Relaxed surfaces of Co2Mn5Ga3V2 (I4mm)

Miller indices refer to the conventional cell with roughly a = 4.1 Å, c = 17.5 Å. A slab's termination, or an adsorbate's site, needn't be the most stable one. Unless it was free, the lattice is the bulk crystal's, which may come from another functional.

A (001) slab (4 Co, 6 Ga, 10 Mn and 4 V atoms, net moment 8.2 μB), relaxed in r2SCAN with the first 12 atoms held:
24
Lattice="4.2343 0 0 0 4.2343 0 0 0 30.5283" pbc="T T F"
V 0 0 11.741
Ga 2.117 2.117 11.815
Co 2.117 0 13.153
Co 0 2.117 13.153
Ga 0 0 14.447
Mn 2.117 2.117 14.52
Mn 2.117 0 16.008
Mn 0 2.117 16.008
V 0 0 17.465
Ga 2.117 2.117 17.537
Mn 2.117 0 19.012
Mn 0 2.117 19.012
Mn 2.117 0 7.187
Mn 0 2.117 7.187
V 2.117 2.117 8.747
Ga 0 0 8.763
Mn 2.117 0 10.275
Mn 0 2.117 10.275
Ga 0 0 20.537
V 2.117 2.117 20.451
Co 2.117 0 21.884
Co 0 2.117 21.884
Ga 2.117 2.117 23.14
Mn 0 0 23.251

A (100) slab (10 Co, 15 Ga, 25 Mn and 10 V atoms, net moment 18.8 μB), relaxed in r2SCAN:
60
Lattice="4.2343 0 0 0 17.456 0 0 0 23.0286" pbc="T T F"
Mn 2.117 2.824 7.104
Mn 2.117 5.919 7.233
Ga 0 10.038 7.2
Mn 2.117 11.575 7.196
Mn 0 1.299 7.337
Ga 0 4.44 7.29
Co 2.117 8.8 7.337
V 0 13.074 7.329
Mn 2.117 14.607 7.25
Ga 0 16.11 7.297
Co 2.117 17.37 7.334
V 0 7.352 7.454
V 2.117 4.335 9.347
Co 0 0.002 9.448
Ga 2.117 1.321 9.369
Mn 0 2.862 9.386
Mn 0 5.91 9.428
Ga 2.117 7.43 9.411
Co 0 8.781 9.436
Mn 2.117 10.135 9.391
Mn 0 11.608 9.356
Ga 2.117 13.113 9.379
Mn 0 14.574 9.405
V 2.117 16.051 9.434
Co 2.117 0.018 11.514
Mn 0 1.389 11.514
Mn 2.117 2.875 11.514
Ga 0 4.399 11.514
Mn 2.117 5.876 11.514
V 0 7.366 11.514
Co 2.117 8.785 11.514
Ga 0 10.093 11.514
Mn 2.117 11.613 11.514
V 0 13.049 11.514
Mn 2.117 14.584 11.514
Ga 0 16.11 11.514
Co 0 0.002 13.58
Mn 0 2.862 13.642
Mn 0 5.91 13.6
Ga 2.117 7.43 13.617
Co 0 8.781 13.593
Mn 2.117 10.135 13.637
Ga 2.117 13.113 13.649
Mn 0 14.574 13.624
V 2.117 16.051 13.595
Ga 2.117 1.321 13.66
V 2.117 4.335 13.681
Mn 0 11.608 13.672
V 0 7.352 15.574
Mn 0 1.299 15.692
Ga 0 4.44 15.738
Co 2.117 8.8 15.691
V 0 13.074 15.7
Ga 0 16.11 15.731
Co 2.117 17.37 15.695
Mn 2.117 5.919 15.796
Ga 0 10.038 15.828
Mn 2.117 11.575 15.833
Mn 2.117 14.607 15.778
Mn 2.117 2.824 15.925

A (116) slab (10 Co, 15 Ga, 25 Mn and 10 V atoms, net moment 21.2 μB), relaxed in r2SCAN with the first 12 atoms held:
60
Lattice="5.9882 0 0 0 12.5243 0 0 0 23.1054" pbc="T T F"
Ga 0 2.701 11.453
Mn 2.994 2.752 11.506
Mn 1.497 4.863 11.53
Mn 4.491 4.863 11.53
V 2.994 6.952 11.531
Co 1.497 0.726 11.569
Co 4.491 0.726 11.569
Ga 0 7.002 11.583
Mn 1.497 9.104 11.598
Mn 4.491 9.104 11.598
V 2.994 11.192 11.599
Ga 0 11.244 11.652
Ga 0 6.911 7.077
Mn 1.496 9.08 7.227
Mn 4.492 9.08 7.227
Mn 2.994 6.824 7.255
Mn 1.546 0.867 7.367
Mn 4.442 0.867 7.367
V 2.994 11.205 7.445
Ga 0 11.259 7.418
Ga 0 2.971 7.506
V 2.994 2.973 7.493
Co 1.378 4.961 7.55
Co 4.61 4.961 7.55
Ga 2.994 4.841 9.381
Mn 1.47 7.016 9.391
Mn 4.518 7.016 9.391
V 0 9.114 9.428
V 0 0.809 9.496
Co 1.505 2.866 9.514
Co 4.483 2.866 9.514
Mn 0 4.882 9.517
Ga 2.994 9.129 9.453
Mn 1.526 11.247 9.518
Mn 4.462 11.247 9.518
Ga 2.994 0.874 9.573
Ga 2.994 0.525 13.596
Mn 0 0.611 13.618
Mn 1.524 2.7 13.596
Mn 4.464 2.7 13.596
Co 1.478 11.1 13.628
Co 4.51 11.1 13.628
V 0 4.802 13.663
Ga 2.994 4.856 13.704
Mn 1.502 6.958 13.679
Mn 4.486 6.958 13.679
V 0 9.095 13.663
Ga 2.994 9.112 13.7
V 2.994 2.695 15.606
Co 1.386 9.02 15.582
Co 4.602 9.02 15.582
Mn 2.994 10.929 15.636
Ga 0 2.725 15.722
V 2.994 7.078 15.713
Ga 0 11.007 15.706
Ga 0 7.039 15.848
Mn 1.499 0.563 15.868
Mn 4.489 0.563 15.868
Mn 1.533 4.898 15.902
Mn 4.456 4.898 15.902

A (101) slab (6 Co, 9 Ga, 15 Mn and 6 V atoms, net moment 10.7 μB), relaxed in r2SCAN with the first 14 atoms held:
36
Lattice="4.2343 0 0 -2.1171 8.9811 0 0 0 26.5542" pbc="T T F"
Mn 0 0.347 11.044
Mn 2.117 1.793 11.395
Ga 0 3.278 11.755
Mn 2.117 4.712 12.103
V 0 6.128 12.447
Co 2.117 7.5 12.779
Ga 0 8.757 13.084
Mn 0 1.294 13.452
V 2.117 2.709 13.796
Mn 0 4.213 14.161
Ga 2.117 5.701 14.522
Co 0 7.001 14.837
Mn 2.117 8.33 15.159
Mn 2.117 0.794 15.51
Mn 2.117 2.807 7.289
Ga 0 4.347 7.674
Mn 2.117 5.787 7.925
V 0 7.066 8.502
Co 2.117 8.516 8.709
Ga 2.117 0.75 8.934
Mn 0 2.246 9.243
V 2.117 3.73 9.649
Mn 0 5.23 10.089
Ga 2.117 6.7 10.417
Co 0 8.003 10.758
Ga 0 2.287 15.848
Mn 2.117 3.696 16.2
V 0 5.148 16.516
Co 2.117 6.509 16.841
Ga 0 7.8 17.327
Mn 0 0.33 17.556
V 2.117 1.732 17.861
Mn 0 3.201 18.289
Ga 2.117 4.656 18.609
Co 0 5.859 18.809
Mn 2.117 7.261 19.177
